Relaxed surfaces of Sr2MgTeO6 (C2/m)

Miller indices refer to the conventional cell with roughly a = 9.7 Å, b = 5.6 Å, c = 5.6 Å, beta = 125.4°. A slab's termination, or an adsorbate's site, needn't be the most stable one. Unless it was free, the lattice is the bulk crystal's, which may come from another functional.

A (110) slab (10 Mg, 60 O, 20 Sr and 10 Te atoms), relaxed in r2SCAN+D3(BJ) with the first 38 atoms held:
100
Lattice="5.6085 0 0 0.0103 9.6409 0 0 0 38.1398" pbc="T T F"
O 4.256 0.946 15.514
O 1.457 5.767 15.514
O 2.544 3.286 15.619
O 5.354 8.107 15.619
O 1.342 0.641 15.731
Sr 5.596 3.229 15.659
O 4.151 5.461 15.731
Sr 2.797 8.05 15.659
Mg 2.799 1.625 16.796
Mg 5.609 6.445 16.796
Sr 0.002 0.02 17.933
O 4.256 2.609 17.861
Sr 2.811 4.841 17.933
O 1.457 7.43 17.861
O 0.255 4.784 17.973
O 3.064 9.604 17.973
O 1.342 2.303 18.078
O 4.151 7.124 18.078
Te 5.603 3.236 19.07
Te 2.804 8.057 19.07
O 4.256 4.169 20.062
O 1.457 8.99 20.062
Sr 2.787 1.631 20.207
O 5.344 1.689 20.166
O 2.544 6.509 20.166
Sr 5.596 6.452 20.207
O 1.342 3.863 20.279
O 4.151 8.684 20.279
Mg 5.598 0.027 21.344
Mg 2.799 4.848 21.344
O 1.447 1.011 22.409
O 4.256 5.832 22.409
O 3.054 3.186 22.521
Sr 5.61 3.243 22.481
O 0.255 8.006 22.521
Sr 2.811 8.064 22.481
O 4.141 0.705 22.626
O 1.342 5.526 22.626
Mg 5.507 0.059 8.166
O 3.757 0.465 8.606
O 1.159 1.248 8.775
O 3.101 3.16 8.873
Sr 5.589 3.475 8.95
O 4.244 5.806 8.89
O 0.29 8.046 8.881
O 1.369 5.561 9.024
Sr 2.791 7.77 9.027
Te 2.762 1.609 9.832
Te 0.016 6.446 9.974
O 2.519 0.028 10.914
O 4.278 2.076 10.992
O 1.572 2.544 11.044
Sr 2.812 4.794 10.992
O 4.337 7.42 11.033
O 5.39 4.896 11.129
O 1.383 7.1 11.177
Sr 0.043 9.63 11.267
Mg 0.019 3.207 12.234
Mg 2.822 8.041 12.27
Sr 2.811 1.652 13.329
O 1.446 4.201 13.332
O 4.23 9.056 13.337
O 0.242 1.561 13.426
Sr 0.018 6.405 13.371
O 3.067 6.388 13.437
O 4.137 3.878 13.507
O 1.325 8.741 13.498
Te 5.594 0.018 14.537
Te 2.803 4.831 14.515
Te 2.803 1.634 23.603
Te 5.605 6.462 23.625
O 1.474 2.552 24.642
O 4.271 7.415 24.633
O 2.547 0.091 24.714
O 5.34 4.905 24.702
Sr 5.587 0 24.811
O 4.178 2.237 24.803
Sr 2.781 4.888 24.768
O 1.353 7.091 24.807
Mg 5.586 3.252 25.87
Mg 2.781 8.085 25.906
Sr 2.756 1.663 26.873
O 1.416 4.193 26.963
O 3.018 6.397 27.011
O 4.071 3.873 27.107
Sr 5.596 6.498 27.147
O 1.227 8.749 27.096
O 4.13 9.216 27.148
O 0.27 1.623 27.226
Te 2.783 4.847 28.166
Te 0.027 0.043 28.307
Sr 0.009 3.522 29.112
O 1.43 5.732 29.115
Sr 2.819 7.818 29.19
O 2.509 3.247 29.259
O 4.163 5.487 29.25
O 5.306 8.133 29.267
O 1.63 0.404 29.365
O 4.641 1.187 29.533
Mg 2.891 1.593 29.973
